Relaxed structures: I4/mmm ZrAl3(001) on F-43m BeTe(100)

2 cells of ZrAl3(001) on 2 of BeTe(100), with [110] along [001]; the film is strained by −0.1% and −0.1% in the plane and +0.1% along its normal. The learned potential PET-MAD placed the film on the substrate, for up to three pairs of terminations. DFT then relaxed up to 6 Å on each side of the interface, with the rest of the substrate held and the rest of the film rigid, and the same atoms of each slab alone.

The interface (24 Al, 14 Be, 14 Te and 8 Zr atoms), relaxed in r2SCAN+rVV10:
60
Lattice="3.9915 3.9915 0 -3.9915 3.9915 0 0 0 48" pbc="T T F"
Te -1.991 3.789 6.631
Te 1.998 4.192 6.634
Be -1.915 5.987 6.877
Be 0.003 0.01 8.096
Be 0.004 3.984 8.099
Te -0.015 5.99 9.545
Te 0.015 1.995 9.555
Be -1.996 1.996 10.952
Be 1.996 1.996 10.952
Te -1.996 3.992 12.363
Te 1.996 3.992 12.363
Be 0 0 13.774
Be 0 3.991 13.774
Te 0 1.996 15.185
Te 0 5.987 15.185
Be -1.996 1.996 16.597
Be 1.996 1.996 16.597
Te -1.996 3.992 18.008
Te 1.996 3.992 18.008
Be 0 3.989 19.407
Be 0 7.98 19.411
Te 0 1.994 20.816
Te 0 5.982 20.816
Be -1.995 5.982 22.22
Be 1.996 5.982 22.221
Te -2.081 3.985 23.625
Te 2.082 3.985 23.624
Be 0.001 3.983 24.759
Al 0.001 1.976 26.49
Al 0.001 5.986 26.492
Zr -1.97 3.981 26.59
Zr 1.972 3.981 26.59
Al 0.001 3.981 28.634
Al -1.995 5.976 28.605
Al 1.997 5.976 28.605
Al 0.001 7.972 28.603
Zr -1.999 3.98 30.658
Zr 2.001 3.98 30.658
Al 0.001 1.989 30.795
Al 0.001 5.972 30.795
Al 0.001 3.98 32.912
Al -1.995 5.976 32.912
Al 1.997 5.976 32.912
Al 0.001 7.972 32.912
Al -1.995 3.98 35.057
Al 1.997 3.98 35.057
Zr 0.001 1.984 35.169
Zr 0.001 5.976 35.169
Al -0.007 3.98 37.188
Al -1.998 5.975 37.187
Al 1.993 5.975 37.187
Al -0.007 7.971 37.188
Zr -0.003 1.984 39.223
Zr -0.003 5.975 39.223
Al -2.001 3.98 39.318
Al 1.991 3.98 39.318
Al -0.002 3.98 41.423
Al -2.001 5.975 41.424
Al 1.991 5.975 41.424
Al -0.002 7.971 41.423

The strained slab of I4/mmm ZrAl3(001) alone (24 Al and 8 Zr atoms), relaxed in r2SCAN+rVV10:
32
Lattice="3.9915 3.9915 0 -3.9915 3.9915 0 0 0 28" pbc="T T F"
Al 0.001 1.98 6.5
Al 0.001 5.972 6.5
Zr -1.995 3.976 6.694
Zr 1.996 3.976 6.694
Al 0.001 3.976 8.647
Al -1.995 5.972 8.647
Al 1.996 5.972 8.647
Al 0.001 7.968 8.647
Zr -1.995 3.976 10.691
Zr 1.996 3.976 10.691
Al 0 1.98 10.82
Al 0 5.972 10.82
Al 0.001 3.976 12.946
Al -1.995 5.972 12.946
Al 1.996 5.972 12.946
Al 0.001 7.968 12.946
Al -1.995 3.976 15.09
Al 1.996 3.976 15.09
Zr 0.001 1.981 15.202
Zr 0.001 5.972 15.202
Al -0.007 3.976 17.222
Al -1.999 5.971 17.221
Al 1.993 5.971 17.221
Al -0.007 7.968 17.222
Zr -0.003 1.98 19.256
Zr -0.003 5.972 19.256
Al -2.001 3.976 19.352
Al 1.991 3.976 19.352
Al -0.002 3.976 21.456
Al -2.001 5.971 21.457
Al 1.991 5.971 21.457
Al -0.002 7.967 21.456

The interface (24 Al, 14 Be, 14 Te and 8 Zr atoms), relaxed in r2SCAN+rVV10:
60
Lattice="3.9915 3.9915 0 -3.9915 3.9915 0 0 0 48" pbc="T T F"
Te -1.991 3.789 6.698
Te 1.998 4.192 6.701
Be -1.915 5.987 6.944
Be 0.003 0.01 8.163
Be 0.004 3.984 8.165
Te 0.015 1.995 9.622
Te -0.015 5.99 9.612
Be -1.996 1.996 11.019
Be 1.996 1.996 11.019
Te -1.996 3.992 12.43
Te 1.996 3.992 12.43
Be 0 0 13.841
Be 0 3.991 13.841
Te 0 1.996 15.252
Te 0 5.987 15.252
Be -1.996 1.996 16.663
Be 1.996 1.996 16.663
Te -1.996 3.992 18.075
Te 1.996 3.992 18.075
Be 0 0 19.476
Be 0 3.991 19.472
Te -0.002 1.997 20.878
Te -0.001 5.984 20.877
Be 1.995 1.994 22.282
Be 1.993 5.986 22.282
Te -2.074 3.99 23.663
Te 2.068 3.99 23.663
Be -0.003 3.982 24.9
Al -2.048 3.979 26.442
Al 2.041 3.979 26.442
Al -0.003 2.04 26.47
Al -0.003 5.92 26.471
Al -0.004 7.969 28.512
Al -0.004 3.978 28.559
Zr -2 5.974 28.629
Zr 1.992 5.974 28.629
Al -0.004 1.973 30.691
Al -1.996 3.978 30.692
Al 1.989 3.978 30.692
Al -0.004 5.983 30.691
Zr -1.999 5.974 32.75
Zr 1.992 5.973 32.75
Al -0.003 3.978 32.862
Al -0.003 7.969 32.862
Al -0.003 1.982 35.006
Al -1.999 3.978 35.006
Al 1.992 3.978 35.006
Al -0.003 5.973 35.006
Al -1.996 5.971 37.097
Al 1.995 5.971 37.097
Zr 0 3.976 37.265
Zr 0 7.967 37.265
Al -0.002 1.981 39.283
Al -1.998 3.977 39.283
Al 1.994 3.977 39.283
Al -0.002 5.973 39.283
Zr -0.004 3.975 41.238
Zr -0.004 7.966 41.238
Al -2.001 5.974 41.409
Al 1.991 5.974 41.409

The strained slab of I4/mmm ZrAl3(001) alone (24 Al and 8 Zr atoms), relaxed in r2SCAN+rVV10:
32
Lattice="3.9915 3.9915 0 -3.9915 3.9915 0 0 0 28" pbc="T T F"
Al -0.001 1.981 6.567
Al -1.997 3.976 6.567
Al 1.995 3.976 6.567
Al -0.001 5.972 6.567
Al -0.001 3.976 8.656
Zr -1.996 5.972 8.702
Zr 1.995 5.972 8.702
Al -0.001 7.968 8.656
Al -0.001 1.981 10.765
Al -1.996 3.976 10.765
Al 1.995 3.976 10.765
Al -0.001 5.972 10.765
Zr -1.996 5.972 12.798
Zr 1.995 5.972 12.798
Al -0.001 3.976 12.911
Al -0.001 7.968 12.911
Al -0.001 1.981 15.055
Al -1.996 3.976 15.055
Al 1.995 3.976 15.055
Al -0.001 5.972 15.055
Al -1.994 5.97 17.146
Al 1.998 5.97 17.146
Zr 0.003 3.974 17.314
Zr 0.003 7.966 17.314
Al 0.001 1.98 19.331
Al -1.995 3.976 19.331
Al 1.996 3.976 19.331
Al 0.001 5.972 19.331
Zr -0.002 3.974 21.286
Zr -0.002 7.965 21.286
Al -1.998 5.973 21.458
Al 1.993 5.973 21.458

The interface (24 Al, 14 Be, 14 Te and 8 Zr atoms), relaxed in r2SCAN+rVV10:
60
Lattice="3.9915 3.9915 0 -3.9915 3.9915 0 0 0 50.4" pbc="T T F"
Te -1.99 3.984 7.231
Be -3.439 3.992 8.989
Be -0.546 3.994 8.995
Te 0 1.996 10.241
Te 0.002 5.991 10.243
Be 1.996 2.022 11.666
Be 1.996 5.963 11.666
Te -1.996 3.992 13.069
Te 1.996 3.992 13.069
Be 0 0 14.48
Be 0 3.991 14.48
Te 0 1.996 15.891
Te 0 5.987 15.891
Be -1.996 1.996 17.302
Be 1.996 1.996 17.302
Te -1.996 3.992 18.714
Te 1.996 3.992 18.714
Be 0 0 20.125
Be 0 3.991 20.125
Te 0.005 1.996 21.502
Te 0.007 5.987 21.564
Be -1.935 1.996 22.936
Be 1.949 1.996 22.935
Te -1.987 3.991 24.353
Te 2.005 3.993 24.353
Be 0.01 4.349 25.785
Be 0.01 7.627 25.787
Te 0.018 1.997 26.551
Al 0.026 4.221 28.274
Al 0.026 7.764 28.277
Al -1.95 2.001 28.368
Al -1.989 5.992 28.359
Al 0.026 2.001 30.382
Zr -1.969 3.998 30.375
Zr 2.022 3.995 30.375
Al 0.027 5.992 30.506
Al 0.028 0.028 32.482
Al -1.971 2.001 32.484
Al 0.028 3.975 32.482
Al -1.965 5.993 32.483
Zr -1.968 3.997 34.515
Zr 2.024 3.997 34.515
Al 0.028 2.001 34.627
Al 0.028 5.993 34.627
Al -1.968 2.001 36.772
Al -3.963 3.997 36.772
Al 0.028 3.997 36.772
Al -1.968 5.993 36.772
Al -1.965 3.995 38.863
Al 2.027 3.995 38.863
Zr 0.032 1.999 39.031
Zr 0.032 5.99 39.031
Al -1.967 2.001 41.048
Al -3.962 3.996 41.048
Al 0.03 3.996 41.048
Al -1.967 5.992 41.048
Zr 0.027 1.998 43.003
Zr 0.027 5.99 43.003
Al -1.97 3.997 43.175
Al 2.022 3.997 43.175
